Relaxed surfaces of Co11Ni12B6 (Fm-3m)

Miller indices refer to the conventional cell with roughly a = 10.4 Å. A slab's termination, or an adsorbate's site, needn't be the most stable one. Unless it was free, the lattice is the bulk crystal's, which may come from another functional.

A (111) slab with N added as an adsorbate (12 B, 22 Co, 1 N and 24 Ni atoms, net moment 34.3 μB), relaxed in RPBE with the first 40 atoms held:
59
Lattice="7.4325 0 0 -3.7163 6.4368 0 0 0 25.2994" pbc="T T F"
Co 0 0 5.845
B 1.652 0.954 6.633
B 5.78 0.954 6.633
B 3.716 4.529 6.633
Co 0 4.291 6.769
Ni 3.716 0.688 6.894
Ni 2.454 2.875 6.894
Ni 4.979 2.875 6.894
Co 0 2.014 7.221
Co -1.972 5.43 7.221
Co 1.972 5.43 7.221
Co 1.802 1.04 8.671
Co 5.631 1.04 8.671
Co 3.716 4.356 8.671
Ni -1.255 3.567 8.921
Ni 1.255 3.567 8.921
Ni 0 5.74 8.921
B 0 1.914 9.29
B -2.058 5.48 9.29
B 2.058 5.48 9.29
Co 3.716 2.146 9.454
Co 0 0 10.113
Ni 2.461 0.028 10.971
Ni 4.971 0.028 10.971
Ni 1.255 2.118 10.971
Ni 6.178 2.118 10.971
Co 0 4.291 10.971
Ni 2.51 4.291 10.971
Ni 4.923 4.291 10.971
Co 3.716 2.146 11.829
Co 0 0 12.488
B 3.716 0.231 12.651
B 2.058 3.103 12.651
B 5.374 3.103 12.651
Ni 0 2.842 13.02
Ni -1.255 5.016 13.02
Ni 1.255 5.016 13.02
Co 1.939 1.12 13.28
Co 5.493 1.12 13.28
Co 3.716 4.198 13.28
Co 3.729 0.077 14.749
Co 1.932 3.191 14.749
Co 5.501 3.176 14.733
Ni 2.477 5.721 14.929
Ni 0.005 1.436 14.957
Ni -2.47 5.723 14.957
B 2.069 1.195 15.367
B 5.37 1.18 15.381
B 3.707 4.061 15.381
Co -0.024 4.278 15.76
Co 3.726 2.151 16.269
Ni -1.203 2.219 16.918
Ni 1.254 2.185 16.945
Ni -2.396 4.285 16.918
Ni -1.197 6.43 16.945
Ni 4.944 0.009 17.038
Ni 2.48 4.277 17.038
Co 0.078 0.045 17.076
N 2.551 5.764 18.042

A (111) slab with N added as an adsorbate (12 B, 22 Co, 1 N and 24 Ni atoms, net moment 35.1 μB), relaxed in RPBE with the first 40 atoms held:
59
Lattice="7.4325 0 0 -3.7163 6.4368 0 0 0 25.2994" pbc="T T F"
Co 0 0 5.845
B 1.652 0.954 6.633
B 5.78 0.954 6.633
B 3.716 4.529 6.633
Co 0 4.291 6.769
Ni 3.716 0.688 6.894
Ni 2.454 2.875 6.894
Ni 4.979 2.875 6.894
Co 0 2.014 7.221
Co -1.972 5.43 7.221
Co 1.972 5.43 7.221
Co 1.802 1.04 8.671
Co 5.631 1.04 8.671
Co 3.716 4.356 8.671
Ni -1.255 3.567 8.921
Ni 1.255 3.567 8.921
Ni 0 5.74 8.921
B 0 1.914 9.29
B -2.058 5.48 9.29
B 2.058 5.48 9.29
Co 3.716 2.146 9.454
Co 0 0 10.113
Ni 2.461 0.028 10.971
Ni 4.971 0.028 10.971
Ni 1.255 2.118 10.971
Ni 6.178 2.118 10.971
Co 0 4.291 10.971
Ni 2.51 4.291 10.971
Ni 4.923 4.291 10.971
Co 3.716 2.146 11.829
Co 0 0 12.488
B 3.716 0.231 12.651
B 2.058 3.103 12.651
B 5.374 3.103 12.651
Ni 0 2.842 13.02
Ni -1.255 5.016 13.02
Ni 1.255 5.016 13.02
Co 1.939 1.12 13.28
Co 5.493 1.12 13.28
Co 3.716 4.198 13.28
Co 3.687 0.12 14.733
Co 5.494 3.146 14.716
Co 1.971 3.175 14.73
Ni -0.015 1.423 14.944
Ni -2.448 5.716 14.976
Ni 2.461 5.695 14.968
B 2.006 1.246 15.402
B 5.351 1.163 15.364
B 3.79 4.065 15.387
Co 0.07 4.317 15.687
Co 3.699 2.154 16.294
Ni 1.16 6.334 16.922
Ni 2.426 0.157 16.991
Ni 1.07 2.384 16.997
Ni -2.221 4.271 17.003
Ni 2.63 4.296 16.974
Co 3.735 6.403 16.974
Ni 6.075 1.974 17.061
N -0.474 3.536 17.254

A (111) slab with N added as an adsorbate (12 B, 22 Co, 1 N and 24 Ni atoms, net moment 34.2 μB), relaxed in RPBE with the first 40 atoms held:
59
Lattice="7.4325 0 0 -3.7163 6.4368 0 0 0 25.2994" pbc="T T F"
Co 0 0 5.845
B 1.652 0.954 6.633
B 5.78 0.954 6.633
B 3.716 4.529 6.633
Co 0 4.291 6.769
Ni 3.716 0.688 6.894
Ni 2.454 2.875 6.894
Ni 4.979 2.875 6.894
Co 0 2.014 7.221
Co -1.972 5.43 7.221
Co 1.972 5.43 7.221
Co 1.802 1.04 8.671
Co 5.631 1.04 8.671
Co 3.716 4.356 8.671
Ni -1.255 3.567 8.921
Ni 1.255 3.567 8.921
Ni 0 5.74 8.921
B 0 1.914 9.29
B -2.058 5.48 9.29
B 2.058 5.48 9.29
Co 3.716 2.146 9.454
Co 0 0 10.113
Ni 2.461 0.028 10.971
Ni 4.971 0.028 10.971
Ni 1.255 2.118 10.971
Ni 6.178 2.118 10.971
Co 0 4.291 10.971
Ni 2.51 4.291 10.971
Ni 4.923 4.291 10.971
Co 3.716 2.146 11.829
Co 0 0 12.488
B 3.716 0.231 12.651
B 2.058 3.103 12.651
B 5.374 3.103 12.651
Ni 0 2.842 13.02
Ni -1.255 5.016 13.02
Ni 1.255 5.016 13.02
Co 1.939 1.12 13.28
Co 5.493 1.12 13.28
Co 3.716 4.198 13.28
Co 3.726 0.064 14.745
Co 1.905 3.191 14.738
Co 5.523 3.178 14.745
Ni -0.012 1.441 14.967
Ni -2.471 5.718 14.953
Ni 2.463 5.727 14.967
B 2.059 1.185 15.354
B 5.347 1.204 15.36
B 3.719 4.061 15.354
Co -0.025 4.306 15.825
Co 3.696 2.157 16.21
Ni 1.263 2.181 16.935
Ni -2.444 4.276 16.935
Ni 2.459 4.252 16.935
Ni -1.209 6.416 16.935
Ni -1.238 2.147 17.046
Ni 1.238 6.435 17.046
Co -3.677 6.414 17.113
N 6.245 0.685 18.106

A (111) slab with O added as an adsorbate (12 B, 22 Co, 24 Ni and 1 O atoms, net moment 36.4 μB), relaxed in RPBE with the first 41 atoms held:
59
Lattice="7.4325 0 0 -3.7163 6.4368 0 0 0 25.2994" pbc="T T F"
Co 0 0 5.817
Ni -1.236 2.167 5.853
Ni 1.236 2.167 5.853
Ni -2.457 4.283 5.853
Ni 2.457 4.283 5.853
Ni -1.222 6.423 5.853
Ni 1.222 6.423 5.853
Co 3.716 2.146 6.514
Co 0 4.291 6.876
B 2.064 1.192 7.439
B 5.368 1.192 7.439
B 3.716 4.053 7.439
Ni 0 1.439 7.844
Ni -2.47 5.717 7.844
Ni 2.47 5.717 7.844
Co 3.716 0.065 8.053
Co 1.914 3.186 8.053
Co 5.518 3.186 8.053
Co 1.939 1.12 9.52
Co 5.493 1.12 9.52
Co 3.716 4.198 9.52
Ni 0 2.842 9.779
Ni -1.255 5.016 9.779
Ni 1.255 5.016 9.779
B 3.716 0.231 10.148
B 2.058 3.103 10.148
B 5.374 3.103 10.148
Co 0 0 10.311
Co 3.716 2.146 10.971
Ni 2.461 0.028 11.829
Ni 4.971 0.028 11.829
Ni 1.255 2.118 11.829
Ni 6.178 2.118 11.829
Co 0 4.291 11.829
Ni 2.51 4.291 11.829
Ni 4.923 4.291 11.829
Co 0 0 12.687
Co 3.716 2.146 13.346
B 0 1.914 13.509
B -2.058 5.48 13.509
B 2.058 5.48 13.509
Ni -1.261 3.55 13.898
Ni 1.258 3.565 13.906
Ni 0.012 5.753 13.898
Co 1.785 1.042 14.114
Co 3.707 4.37 14.114
Co 5.625 1.044 14.194
Co -0.023 1.981 15.577
Co -1.967 5.427 15.563
Co 1.989 5.466 15.577
Ni 3.684 0.719 15.88
Ni 2.426 2.89 15.918
Ni 4.936 2.887 15.88
Co 0.01 4.285 16.006
B 1.646 0.913 16.147
B 3.748 4.555 16.147
B 5.57 1.076 16.683
Co -3.673 6.412 17.022
O 6.049 0.798 17.902

A (111) slab (12 B, 22 Co and 24 Ni atoms, net moment 36.1 μB), relaxed in RPBE with the first 41 atoms held:
58
Lattice="7.4325 0 0 -3.7163 6.4368 0 0 0 25.2994" pbc="T T F"
Co 0 0 5.817
Ni -1.236 2.167 5.853
Ni 1.236 2.167 5.853
Ni -2.457 4.283 5.853
Ni 2.457 4.283 5.853
Ni -1.222 6.423 5.853
Ni 1.222 6.423 5.853
Co 3.716 2.146 6.514
Co 0 4.291 6.876
B 2.064 1.192 7.439
B 5.368 1.192 7.439
B 3.716 4.053 7.439
Ni 0 1.439 7.844
Ni -2.47 5.717 7.844
Ni 2.47 5.717 7.844
Co 3.716 0.065 8.053
Co 1.914 3.186 8.053
Co 5.518 3.186 8.053
Co 1.939 1.12 9.52
Co 5.493 1.12 9.52
Co 3.716 4.198 9.52
Ni 0 2.842 9.779
Ni -1.255 5.016 9.779
Ni 1.255 5.016 9.779
B 3.716 0.231 10.148
B 2.058 3.103 10.148
B 5.374 3.103 10.148
Co 0 0 10.311
Co 3.716 2.146 10.971
Ni 2.461 0.028 11.829
Ni 4.971 0.028 11.829
Ni 1.255 2.118 11.829
Ni 6.178 2.118 11.829
Co 0 4.291 11.829
Ni 2.51 4.291 11.829
Ni 4.923 4.291 11.829
Co 0 0 12.687
Co 3.716 2.146 13.346
B 0 1.914 13.509
B -2.058 5.48 13.509
B 2.058 5.48 13.509
Ni -1.264 3.561 13.897
Ni 1.264 3.562 13.897
Ni 0 5.751 13.897
Co 1.8 1.04 14.131
Co 5.632 1.04 14.132
Co 3.715 4.358 14.131
Co -0.002 2.012 15.582
Co -1.975 5.432 15.581
Co 1.973 5.432 15.582
Ni 3.714 0.69 15.916
Ni 2.453 2.875 15.916
Ni 4.976 2.875 15.916
Co -0.001 4.292 16.034
B 1.654 0.956 16.173
B 5.773 0.958 16.175
B 3.716 4.527 16.173
Co 7.43 0.001 16.956
